Relaxed point defects in CaGe2O5 (Pbam)

Each is one defect in a periodic cell, named by the atoms that it adds and removes. Nearby atoms may have rearranged, and its site needn't be the most stable one. Unless it was free, the lattice is the bulk crystal's, which may come from another functional.

O in place of one Ge atom (Ca16Ge31O81, charge -3, atomic moments summing to 0.9 μB), loosely relaxed in r2SCAN:
128
Lattice="0 0 11.4447 -7.3145 -8.2941 5.7224 7.3145 -8.2941 5.7224" pbc="T T T"
O 0.924 -1.917 1.437
O 2.545 -3.622 2.896
Ge 0.827 -2.89 2.863
O -0.005 -4.098 4.073
O -4.447 -5.865 4.247
O 1.009 -1.672 4.228
O 2.884 -5.886 4.266
O -5.995 -7.785 5.43
Ca -1.029 -2.702 5.631
O 1.166 -7.824 5.737
Ca -2.717 -6.915 5.749
Ca 0.983 -5.495 5.723
O -2.516 -4.6 5.73
O 2.505 -3.685 5.742
Ca 4.649 -6.9 5.761
O 6.271 -8.563 6.707
Ge 0.004 -8.288 7.149
O 0.79 -10.002 7.214
O -0.781 -6.571 7.212
O -4.383 -5.866 7.245
O 2.874 -5.864 7.221
O 0.797 -1.727 7.161
O -3.649 -8.279 7.428
O 3.619 -8.315 7.432
O -0.023 -4.135 7.365
Ge 0.787 -2.928 8.546
O 2.484 -11.887 8.569
Ge 0.789 -11.235 8.588
Ge -2.874 -9.496 8.603
Ge 4.474 -9.509 8.637
O -1.131 -8.899 8.593
O 1.13 -7.678 8.603
Ge -4.479 -7.078 8.642
Ge 2.87 -7.081 8.61
Ge -0.784 -5.348 8.591
O -2.483 -4.704 8.591
O 2.516 -3.526 8.574
O -6.196 -7.409 8.686
O 6.197 -9.355 8.919
O 0 -12.439 9.778
O -3.614 -8.282 9.818
O 3.64 -8.277 9.818
O 0.03 -4.163 9.774
Ge -7.272 -8.303 9.887
O 0.776 -1.739 9.91
Ge -3.653 -12.44 10.039
O -2.856 -10.72 9.974
O 4.241 -10.734 10.018
O 0.793 -10.009 9.971
Ge -0.005 -8.295 10.046
O -0.793 -6.579 9.973
O 2.854 -5.85 9.973
O -4.318 -5.838 10.017
Ge 3.584 -12.454 10.068
Ge -3.59 -4.126 10.065
O -2.503 -12.882 11.44
O 6.173 -8.743 11.44
O -6.152 -7.815 11.404
Ca 4.66 -6.922 11.449
O 2.497 -3.689 11.445
O 2.436 -12.017 11.501
Ca -0.954 -11.091 11.457
Ca -4.622 -9.653 11.46
Ca 2.662 -9.681 11.473
O -1.154 -8.778 11.454
O 1.151 -7.826 11.458
Ca -2.662 -6.901 11.463
Ca 0.984 -5.524 11.456
O -2.432 -4.574 11.483
Ca 0.914 -13.977 11.588
Ca -0.851 -2.715 11.565
O -0.991 -14.649 12.847
Ge -7.308 -8.287 12.781
Ge -3.644 -12.435 12.873
Ge 3.648 -12.44 12.874
O -2.852 -10.712 12.933
O 4.425 -10.715 12.929
Ge -0.005 -8.301 12.873
O -4.39 -5.866 12.925
O 2.873 -5.877 12.926
Ge -3.627 -4.137 12.875
Ge 3.644 -4.138 12.87
O 0.811 -9.991 12.962
O -0.83 -6.622 12.961
O 0 -12.383 13.15
O -3.632 -8.293 13.113
O 3.664 -8.288 13.113
O 0.027 -4.254 13.136
O -6.153 -7.676 14.181
Ge -0.83 -13.687 14.307
O -2.544 -12.969 14.349
O 2.536 -11.834 14.348
Ge 0.804 -11.245 14.34
Ge -2.858 -9.503 14.323
Ge 4.491 -9.493 14.31
O -1.121 -8.915 14.334
O 6.202 -8.877 14.25
O 1.134 -7.68 14.324
Ge -4.441 -7.081 14.314
Ge 2.868 -7.083 14.312
Ge -0.798 -5.351 14.327
O -2.518 -4.725 14.344
O 0.001 -12.478 15.534
O -3.607 -8.268 15.496
O 3.626 -8.315 15.497
O -0.933 -14.932 15.642
O -2.881 -10.697 15.713
O 4.484 -10.711 15.698
O 0.782 -10.021 15.719
Ge -7.19 -8.243 15.693
O -0.77 -6.56 15.715
Ge -3.668 -12.417 15.769
Ge 0.005 -8.289 15.773
O 5.975 -8.777 16.791
Ca 1.018 -13.843 17.136
O -2.505 -12.894 17.183
O 2.53 -11.973 17.18
Ca -1.001 -11.069 17.175
Ca 2.702 -9.673 17.189
Ca -4.763 -9.61 17.244
O -1.155 -8.747 17.183
O -0.772 -14.836 18.609
O -2.869 -10.718 18.669
O 4.421 -10.714 18.674
O 0.001 -12.427 18.817
Ge -0.79 -13.651 20.011
O -2.514 -13.049 20.027
O -0.799 -14.863 21.356

O in place of one Ge atom (Ca16Ge31O81, charge -5, atomic moments summing to 0.9 μB), loosely relaxed in r2SCAN:
128
Lattice="0 0 11.4447 -7.3145 -8.2941 5.7224 7.3145 -8.2941 5.7224" pbc="T T T"
O 0.956 -1.867 1.426
Ge 0.814 -2.847 2.845
O 2.553 -3.621 2.874
O -1.035 -1.206 3.196
O 0.013 -4.09 4.064
O -4.427 -5.856 4.236
O 2.886 -5.89 4.239
O 1.09 -1.678 4.23
Ge 3.671 -4.168 4.296
O -5.938 -7.777 5.401
Ca -1.027 -2.703 5.614
O 1.16 -7.828 5.723
Ca 4.828 -6.96 5.714
Ca -2.719 -6.913 5.734
Ca 1 -5.506 5.718
O -2.506 -4.602 5.726
O 2.524 -3.711 5.725
Ge 3.677 -4.211 7.127
Ge -3.653 -4.141 7.145
O 0.835 -1.745 7.142
O 0.668 -10.026 7.173
Ge 0.012 -8.264 7.158
O -0.82 -6.562 7.19
O -4.366 -5.87 7.235
O 2.841 -5.912 7.19
O -3.635 -8.292 7.415
O -0.016 -4.139 7.352
O 2.955 -8.821 7.686
O 4.726 -7.633 7.863
O 2.538 -3.563 8.55
Ge 0.814 -2.936 8.535
O 2.499 -11.877 8.551
Ge 0.808 -11.208 8.565
Ge -2.862 -9.507 8.593
Ge 4.497 -9.457 8.635
O -1.145 -8.874 8.598
O 1.056 -7.548 8.628
Ge 2.978 -7.158 8.592
Ge -4.455 -7.091 8.627
Ge -0.777 -5.358 8.582
O -2.474 -4.696 8.578
O -6.157 -7.461 8.677
O -0.001 -12.394 9.748
O -3.601 -8.296 9.811
O 0.046 -4.171 9.752
O 0.806 -9.975 9.944
Ge -7.242 -8.343 9.878
O 3.649 -8.302 9.949
O 2.902 -5.867 9.949
O 0.841 -1.754 9.892
O -2.844 -10.737 9.96
O 4.268 -10.74 10.015
Ge -0.002 -8.259 10.034
O -0.853 -6.56 9.986
O -4.312 -5.849 10.004
Ge 3.666 -4.156 10.022
Ge 3.608 -12.44 10.051
Ge -3.579 -4.138 10.052
O -2.48 -12.905 11.417
Ca -0.948 -11.085 11.441
O -1.149 -8.772 11.45
O 6.223 -8.751 11.425
O -6.107 -7.828 11.407
Ca 4.694 -6.926 11.434
Ca 0.991 -5.502 11.427
O 2.517 -3.698 11.423
Ca 0.964 -13.963 11.537
O 2.453 -12.015 11.49
Ca -4.586 -9.683 11.461
Ca 2.674 -9.677 11.462
O 1.145 -7.801 11.459
Ca -2.672 -6.9 11.468
O -2.425 -4.584 11.464
Ca -0.862 -2.604 11.568
O -0.795 -14.677 12.841
Ge -7.264 -8.294 12.794
O -2.848 -10.74 12.917
O 4.429 -10.71 12.924
O 0.827 -9.973 12.949
Ge 0.001 -8.287 12.863
O -4.364 -5.863 12.924
O 2.875 -5.879 12.907
Ge -3.587 -4.11 12.867
Ge 3.65 -4.143 12.854
O -0.823 -6.607 12.957
O 0.002 -12.353 13.128
O -3.634 -8.311 13.099
O 3.691 -8.279 13.11
O 0.042 -4.227 13.127
O 6.225 -8.901 14.202
O -6.145 -7.689 14.201
Ge -0.792 -13.707 14.287
O -2.508 -12.991 14.315
O 2.531 -11.849 14.334
Ge 0.807 -11.237 14.317
Ge -2.851 -9.521 14.298
Ge 4.523 -9.486 14.317
O -1.118 -8.912 14.315
O 1.138 -7.679 14.317
Ge -4.449 -7.089 14.309
Ge 2.877 -7.086 14.297
Ge -0.777 -5.332 14.318
O -2.498 -4.73 14.339
O 0.022 -12.482 15.513
O -3.574 -8.268 15.475
O 3.628 -8.314 15.485
O -0.854 -14.933 15.652
O -2.87 -10.715 15.688
O 4.464 -10.723 15.681
O 0.771 -10.02 15.701
O -0.762 -6.55 15.702
Ge -7.267 -8.295 15.81
Ge -0.004 -8.283 15.769
O 6.026 -8.804 16.839
Ca 1.032 -13.859 17.124
Ca 2.698 -9.703 17.123
O -2.484 -12.894 17.172
O 2.542 -11.984 17.173
Ca -0.992 -11.068 17.163
Ca -4.743 -9.616 17.213
O -1.163 -8.733 17.171
O -0.751 -14.847 18.591
O -2.848 -10.727 18.659
O 4.523 -10.727 18.665
O 0.047 -12.45 18.796
Ge -0.758 -13.651 19.985
O -2.496 -13.062 20.003
O -0.737 -14.827 21.339

Ca in place of one O atom (Ca17Ge32O79, charge +2), loosely relaxed in r2SCAN:
128
Lattice="0 0 11.4447 -7.3145 -8.2941 5.7224 7.3145 -8.2941 5.7224" pbc="T T T"
Ge -0.039 -0.123 1.334
O 0.801 -1.771 1.455
O 2.5 -3.601 2.842
Ge 0.795 -2.955 2.858
O -0.041 -4.116 4.047
O 2.856 -5.884 4.229
O -4.469 -5.827 4.239
O 0.851 -1.706 4.207
Ge 3.613 -4.166 4.294
Ge -3.645 -4.134 4.314
O -6.177 -7.88 5.686
Ca -2.664 -6.926 5.734
Ca 4.604 -6.918 5.674
Ca 0.93 -5.481 5.728
O -2.46 -4.632 5.694
O 2.455 -3.694 5.7
Ca -0.968 -2.753 5.72
O 1.191 -7.733 5.808
Ge -3.576 -4.178 7.108
Ge 3.532 -4.202 7.134
O 0.815 -10.004 7.216
Ge 0.034 -8.284 7.169
O -0.788 -6.595 7.238
O -4.417 -5.863 7.184
O 2.779 -5.897 7.196
O 0.799 -1.71 7.182
O -3.677 -8.288 7.364
O 3.721 -8.262 7.427
O -0.033 -4.139 7.388
O -6.216 -7.627 8.516
O 2.547 -11.796 8.589
Ge 0.825 -11.241 8.577
Ge -2.902 -9.485 8.56
Ge 4.478 -9.51 8.62
O 6.214 -8.963 8.592
O -1.146 -8.944 8.597
O 1.144 -7.725 8.633
Ge -4.462 -7.069 8.568
Ge 2.866 -7.095 8.597
Ge -0.762 -5.385 8.606
O -2.482 -4.793 8.591
O 2.478 -3.556 8.584
Ge 0.765 -2.934 8.563
O 0.039 -12.483 9.777
O -3.676 -8.284 9.761
O 3.649 -8.319 9.804
O 0.034 -4.19 9.783
O -2.959 -10.715 9.933
O 0.784 -1.734 9.932
O 4.454 -10.729 9.992
O 0.764 -10.043 9.987
Ge -7.286 -8.311 10.018
O -0.773 -6.612 10
O -4.431 -5.86 9.961
O 2.836 -5.906 9.987
Ge 3.605 -4.198 10.022
Ge -0.004 -8.314 10.054
Ge -3.561 -4.178 10.055
Ca -1.075 -11.029 11.124
Ca 1.03 -13.891 11.396
Ca -4.664 -9.659 11.428
Ca 2.688 -9.708 11.443
O 6.173 -8.758 11.418
O -6.14 -7.804 11.421
Ca -2.703 -6.913 11.418
Ca 4.656 -6.925 11.427
O 2.482 -3.705 11.433
Ca -0.944 -2.828 11.425
O -2.521 -12.862 11.482
O 2.514 -12.001 11.471
O -1.186 -8.802 11.479
O 1.125 -7.928 11.527
Ca 0.984 -5.574 11.462
O -2.457 -4.633 11.477
O -0.914 -15.101 12.784
Ge -7.302 -8.281 12.82
Ge 3.647 -4.165 12.844
O 4.471 -10.745 12.917
O -2.999 -10.641 12.915
Ge -0.085 -8.281 12.895
O -0.866 -6.6 12.946
O 2.913 -5.898 12.904
O -4.506 -5.794 12.908
O 0.611 -10.339 13.07
O 3.626 -8.348 13.094
O -3.698 -8.187 13.101
O 0.02 -4.191 13.102
Ge -0.528 -13.962 14.114
Ca -1.284 -11.373 14.065
O -2.611 -13.089 14.28
O 2.643 -11.912 14.315
Ge 4.485 -9.519 14.294
Ge -3.014 -9.353 14.32
O 6.189 -8.893 14.255
O -6.201 -7.674 14.285
O 1.11 -7.67 14.264
Ge 2.874 -7.105 14.284
Ge -4.523 -6.987 14.286
Ge -0.817 -5.342 14.295
O -2.544 -4.768 14.305
O -1.16 -8.957 14.36
Ge 1.212 -10.994 14.656
O 3.691 -8.292 15.477
O -3.748 -8.227 15.524
O 0.133 -12.041 15.612
O -2.865 -10.705 15.621
O -0.756 -14.883 15.663
O 4.491 -10.735 15.674
Ge 7.288 -8.322 15.719
O -0.785 -6.545 15.69
O 1.145 -9.69 15.788
Ge 0.07 -8.177 15.82
Ca 0.969 -13.757 17.117
O -2.502 -12.884 17.141
O 2.559 -11.935 17.137
O 6.127 -8.862 17.081
Ca -4.667 -9.689 17.157
O -1.103 -8.743 17.161
Ca -1.031 -11.018 17.34
Ca 2.827 -9.618 17.275
O -0.789 -14.858 18.613
Ge 3.668 -12.417 18.579
O -2.934 -10.715 18.641
O 4.488 -10.723 18.676
O 0.005 -12.438 18.843
Ge -0.798 -13.678 20.014
O -2.511 -13.02 20.033
O -0.801 -14.885 21.394

Ca in place of one O atom (Ca17Ge32O79, charge +4), loosely relaxed in r2SCAN:
128
Lattice="0 0 11.4447 -7.3145 -8.2941 5.7224 7.3145 -8.2941 5.7224" pbc="T T T"
O 0.81 -1.712 1.509
O 2.48 -3.628 2.859
Ge 0.787 -2.96 2.861
O 0.002 -4.159 4.058
O 2.871 -5.929 4.235
O -4.449 -5.783 4.239
O 0.795 -1.726 4.223
Ge 3.602 -4.175 4.289
Ge -3.594 -4.103 4.302
Ge 0.022 -0.045 4.345
O 1.145 -7.904 5.689
O -6.131 -7.81 5.725
Ca -2.679 -6.907 5.732
Ca 4.627 -6.923 5.669
Ca 0.95 -5.568 5.705
O -2.409 -4.632 5.67
O 2.428 -3.703 5.686
Ca -0.898 -2.777 5.726
Ge -7.26 -8.311 7.12
Ge 0.001 -8.307 7.146
Ge -3.483 -4.159 7.094
Ge 3.523 -4.166 7.092
O 0.775 -10.026 7.204
O -0.751 -6.601 7.202
O 2.857 -5.885 7.203
O -4.43 -5.791 7.216
O 0.81 -1.699 7.224
O 3.697 -8.27 7.389
O -3.688 -8.243 7.386
O 0.052 -4.168 7.39
O 2.578 -11.761 8.583
Ge 0.842 -11.246 8.581
Ge -2.928 -9.458 8.582
Ge 4.496 -9.489 8.584
O -1.161 -8.942 8.591
O 6.19 -8.76 8.576
O 1.148 -7.732 8.589
O -6.221 -7.587 8.6
Ge 2.861 -7.108 8.585
Ge -4.455 -7.02 8.586
Ge -0.713 -5.386 8.588
O -2.436 -4.802 8.581
O 2.512 -3.574 8.591
Ge 0.773 -2.925 8.592
O 0.036 -12.461 9.769
O -3.692 -8.254 9.781
O 3.672 -8.297 9.782
O 0.041 -4.163 9.792
O -3.001 -10.701 9.943
O 4.527 -10.704 9.96
O 0.777 -10.032 9.972
Ge 0.007 -8.314 10.031
O -0.74 -6.604 9.978
O 2.866 -5.891 9.969
O -4.392 -5.805 9.961
O 0.8 -1.699 9.964
Ge -3.475 -4.155 10.067
Ge 3.537 -4.169 10.078
Ca -1.103 -11.012 11.12
Ca 1.082 -13.817 11.387
Ca -4.679 -9.656 11.412
Ca 2.728 -9.687 11.395
O -6.15 -7.813 11.446
Ca -2.683 -6.9 11.424
O -2.534 -12.857 11.473
O 2.586 -11.957 11.479
O -1.194 -8.775 11.454
O 6.167 -8.777 11.455
O 1.14 -7.931 11.509
Ca 4.601 -6.948 11.513
Ca 0.954 -5.567 11.467
O -2.413 -4.621 11.5
O 2.437 -3.705 11.481
Ca -0.903 -2.759 11.459
O -0.716 -14.762 12.8
O -2.978 -10.67 12.943
O 4.598 -10.746 12.91
O 0.519 -10.391 12.933
Ge -0.089 -8.274 12.854
O -0.772 -6.574 12.94
O 2.871 -5.93 12.937
O -4.477 -5.774 12.908
Ge 3.611 -4.176 12.878
Ge -3.615 -4.102 12.854
O 3.629 -8.384 13.12
O -3.774 -8.182 13.076
O 0.002 -4.154 13.108
O -2.47 -13.065 14.304
O 2.804 -11.735 14.309
Ca -1.308 -11.161 14.287
Ge 4.521 -9.551 14.308
Ge -3.124 -9.323 14.303
O -1.27 -8.888 14.3
O 6.195 -8.854 14.314
O 1.126 -7.969 14.299
O -6.214 -7.625 14.308
Ge 2.845 -7.168 14.309
Ge -4.538 -6.945 14.294
Ge -0.797 -5.339 14.307
O -2.519 -4.76 14.298
Ge -0.922 -14.027 14.354
Ge 1.222 -11.13 14.38
O 0.28 -12.694 14.683
O 3.636 -8.375 15.502
O -3.785 -8.191 15.524
O -2.958 -10.67 15.665
O 4.609 -10.741 15.703
O 0.559 -10.219 15.743
O -0.763 -6.589 15.664
O -0.818 -14.885 15.846
Ge -0.061 -8.294 15.776
Ca 1.053 -13.806 17.146
O -2.526 -12.867 17.142
O 2.576 -11.943 17.109
Ca -4.67 -9.66 17.199
Ca 2.732 -9.663 17.236
O -1.195 -8.767 17.173
O 6.181 -8.733 17.193
Ca -1.091 -11.015 17.47
Ge -0.004 -16.572 18.584
O -0.81 -14.86 18.632
O 4.504 -10.697 18.648
O -2.989 -10.701 18.667
O 0.043 -12.466 18.829
Ge -0.794 -13.676 20.02
O -2.513 -13.007 20.03
O -0.794 -14.851 21.426
Ge 0.001 -16.568 21.483

Ca in place of one O atom (Ca17Ge32O79, charge -2), loosely relaxed in r2SCAN:
128
Lattice="0 0 11.4447 -7.3145 -8.2941 5.7224 7.3145 -8.2941 5.7224" pbc="T T T"
O 2.578 -3.614 2.863
Ge 0.755 -3.296 2.861
O -0.041 -4.46 4.056
O -4.422 -5.854 4.239
O 2.871 -5.872 4.26
O 0.825 -2.158 4.277
O -6.046 -7.762 5.52
Ca -0.937 -2.74 5.641
O 1.142 -7.81 5.709
Ca 4.629 -6.913 5.72
O -2.455 -4.574 5.697
O 2.522 -3.705 5.729
Ca -2.743 -6.949 5.798
Ca 1.007 -5.534 5.766
Ge 0.012 -8.29 7.129
O -4.339 -5.716 7.13
O 0.826 -9.994 7.205
O -0.804 -6.582 7.199
O 2.889 -5.852 7.216
O 0.736 -1.734 7.217
O -3.623 -8.421 7.336
O 3.572 -8.291 7.377
O 0.009 -4.166 7.383
O 2.509 -11.856 8.582
Ge 0.813 -11.214 8.583
Ge -2.768 -9.493 8.587
Ge 4.364 -9.526 8.581
Ca -5.43 -9.158 8.596
O 6.006 -8.963 8.579
O -1.068 -8.903 8.583
O 1.119 -7.64 8.582
Ge 2.854 -7.074 8.584
Ge -4.832 -6.687 8.577
Ge -0.8 -5.364 8.582
O -2.473 -4.65 8.581
O 2.509 -3.521 8.583
Ge 0.771 -2.942 8.585
O 0.011 -12.418 9.776
O -3.62 -8.436 9.845
O 3.577 -8.288 9.789
O 0.004 -4.164 9.784
O -2.777 -10.798 9.934
Ge -3.619 -12.457 10.036
Ge 3.658 -12.438 10.036
O 4.38 -10.72 9.977
O 0.829 -9.994 9.959
Ge 0.015 -8.289 10.036
O -0.804 -6.583 9.965
O 2.885 -5.851 9.952
O -4.335 -5.719 10.028
O 0.74 -1.733 9.953
Ca 1.005 -13.803 11.418
O 2.511 -11.93 11.44
Ca -0.978 -11.078 11.434
Ca 2.689 -9.647 11.44
O -1.141 -8.811 11.411
Ca -2.743 -6.953 11.366
Ca 1 -5.532 11.403
O 2.517 -3.703 11.439
O -2.481 -12.912 11.46
Ca -4.677 -9.689 11.543
O 6.173 -8.695 11.452
O 1.146 -7.809 11.455
Ca 4.625 -6.909 11.452
O -2.454 -4.577 11.47
Ca -0.936 -2.738 11.528
O -6.044 -7.764 11.651
Ge 3.735 -12.34 12.826
Ge -0.025 -8.331 12.844
Ge -0.067 -16.405 12.898
O -0.918 -14.691 12.906
Ge -3.654 -12.427 12.855
O -2.885 -10.707 12.914
O 4.506 -10.648 12.908
O 0.87 -9.97 12.925
O -0.985 -6.754 12.928
O -4.421 -5.856 12.927
O 2.866 -5.871 12.909
Ge -3.655 -4.146 12.852
O 0.83 -2.148 12.895
O 0.043 -12.37 13.111
O -3.635 -8.289 13.121
O 3.63 -8.276 13.117
O -0.051 -4.446 13.107
Ge -0.826 -13.54 14.305
O -2.539 -12.946 14.307
O 2.583 -11.761 14.305
Ge 0.854 -11.18 14.305
Ge -2.858 -9.504 14.308
Ge 4.48 -9.451 14.307
O -1.092 -9.063 14.304
O 6.18 -8.825 14.307
O -6.176 -7.674 14.307
O 1.072 -7.603 14.307
Ge -4.456 -7.082 14.306
Ge 2.83 -7.062 14.307
Ge -0.913 -5.568 14.304
O -2.528 -4.722 14.306
O 0.045 -12.373 15.499
O -3.64 -8.292 15.494
O 3.63 -8.278 15.497
Ge -0.077 -16.402 15.712
O -0.925 -14.691 15.705
O -2.885 -10.707 15.701
O 4.506 -10.65 15.704
O 0.865 -9.971 15.687
O -0.998 -6.759 15.675
Ge -3.658 -12.425 15.759
Ge 3.737 -12.343 15.784
Ge -0.03 -8.332 15.766
Ca -4.675 -9.686 17.081
Ca 1.008 -13.806 17.19
O -2.485 -12.91 17.155
O 2.512 -11.934 17.17
Ca -0.979 -11.081 17.18
Ca 2.686 -9.65 17.17
O -1.145 -8.812 17.199
O 6.176 -8.697 17.162
Ge 0.025 -16.552 18.577
O -0.794 -14.834 18.645
Ge -3.624 -12.454 18.577
O 4.379 -10.722 18.632
O -2.788 -10.789 18.676
O 0.012 -12.42 18.835
Ge -0.785 -13.646 20.028
O -2.519 -13.122 20.027
O -0.794 -14.834 21.411
Ge 0.026 -16.553 21.48

Ca in place of one O atom (Ca17Ge32O79, charge +3, atomic moments summing to 0.7 μB), loosely relaxed in r2SCAN:
128
Lattice="0 0 11.4447 -7.3145 -8.2941 5.7224 7.3145 -8.2941 5.7224" pbc="T T T"
Ge 0.011 -0.054 1.376
O 0.798 -1.739 1.477
O 2.497 -3.603 2.831
Ge 0.794 -2.955 2.851
O -0.017 -4.14 4.044
O 2.858 -5.897 4.233
O -4.452 -5.816 4.245
O 0.811 -1.722 4.215
Ge 3.593 -4.166 4.285
Ge -3.617 -4.125 4.309
Ge 0.018 -0.031 4.312
O -6.15 -7.849 5.704
Ca -2.679 -6.926 5.736
Ca 4.626 -6.909 5.676
Ca 0.923 -5.522 5.719
O -2.435 -4.636 5.689
O 2.419 -3.7 5.679
Ca -0.936 -2.768 5.725
O 1.167 -7.794 5.765
Ge -3.541 -4.179 7.105
Ge 3.498 -4.176 7.103
O 0.799 -10.008 7.211
Ge 0.011 -8.296 7.162
O -0.785 -6.6 7.232
O 2.814 -5.885 7.198
O -4.422 -5.846 7.201
O 0.806 -1.709 7.207
O -3.692 -8.288 7.373
O 3.72 -8.255 7.409
O 0.01 -4.155 7.401
O 2.562 -11.781 8.588
Ge 0.836 -11.242 8.564
Ge -2.901 -9.482 8.553
Ge 4.484 -9.505 8.602
O -1.145 -8.942 8.607
O 6.196 -8.863 8.58
O 1.146 -7.721 8.613
O -6.207 -7.629 8.568
Ge -4.455 -7.057 8.584
Ge 2.865 -7.103 8.589
Ge -0.745 -5.388 8.605
O -2.466 -4.795 8.593
O 2.497 -3.578 8.601
Ge 0.774 -2.929 8.587
O 0.053 -12.482 9.757
O -3.658 -8.27 9.764
O 3.647 -8.325 9.789
O 0.028 -4.172 9.792
O -2.993 -10.708 9.926
O 4.498 -10.727 9.974
O 0.78 -10.039 9.975
Ge 0.017 -8.31 10.049
O -0.746 -6.606 10
O 2.877 -5.902 9.974
O -4.417 -5.848 9.971
Ge 3.613 -4.186 10.045
O 0.79 -1.718 9.956
Ge -3.538 -4.173 10.06
Ca -1.086 -11.018 11.054
Ca 1.044 -13.858 11.403
Ca 2.712 -9.71 11.425
Ca -4.677 -9.649 11.407
O 6.169 -8.769 11.436
O -6.152 -7.818 11.432
Ca -2.681 -6.906 11.421
O 2.492 -3.703 11.444
Ca -0.941 -2.783 11.442
O -2.535 -12.839 11.485
O 2.549 -11.992 11.47
O -1.173 -8.799 11.476
O 1.15 -7.927 11.522
Ca 4.627 -6.946 11.465
Ca 0.989 -5.557 11.462
O -2.448 -4.621 11.487
O -0.805 -14.933 12.795
O 4.511 -10.751 12.92
O -3.079 -10.628 12.904
Ge -0.075 -8.265 12.877
O -0.809 -6.58 12.937
O 2.906 -5.907 12.92
O -4.507 -5.779 12.912
Ge 3.66 -4.164 12.852
O 0.619 -10.364 13.033
O 3.628 -8.364 13.11
O -3.707 -8.163 13.107
O 0.007 -4.167 13.098
Ca -1.312 -11.241 13.964
Ge -0.759 -13.903 14.265
O -2.526 -13.087 14.29
O 2.683 -11.88 14.313
Ge 4.496 -9.532 14.303
Ge -3.051 -9.342 14.32
O -1.195 -8.93 14.326
O 6.189 -8.883 14.288
O 1.128 -7.817 14.293
O -6.204 -7.656 14.296
Ge 2.864 -7.125 14.295
Ge -4.531 -6.964 14.291
Ge -0.81 -5.337 14.296
O -2.534 -4.764 14.295
Ge 1.2 -11.062 14.586
O 0.113 -12.324 15.35
O 3.662 -8.322 15.491
O -3.781 -8.237 15.529
O -2.838 -10.716 15.605
O -0.796 -14.884 15.734
O 4.512 -10.734 15.689
Ge 7.303 -8.299 15.742
O -0.789 -6.568 15.672
Ge 0.008 -8.226 15.812
O 0.871 -9.918 15.855
Ca 1.008 -13.802 17.147
O -2.489 -12.893 17.142
O 2.548 -11.938 17.121
O 6.152 -8.785 17.143
Ca -4.671 -9.687 17.185
O -1.155 -8.753 17.176
Ca -1 -11.043 17.294
Ca 2.767 -9.624 17.252
Ge 0.001 -16.582 18.567
O -0.798 -14.867 18.619
Ge 3.671 -12.405 18.576
O -2.9 -10.719 18.633
O 4.481 -10.707 18.657
O 0.017 -12.448 18.828
Ge -0.793 -13.682 20.009
O -2.507 -13.015 20.039
O -0.796 -14.869 21.406
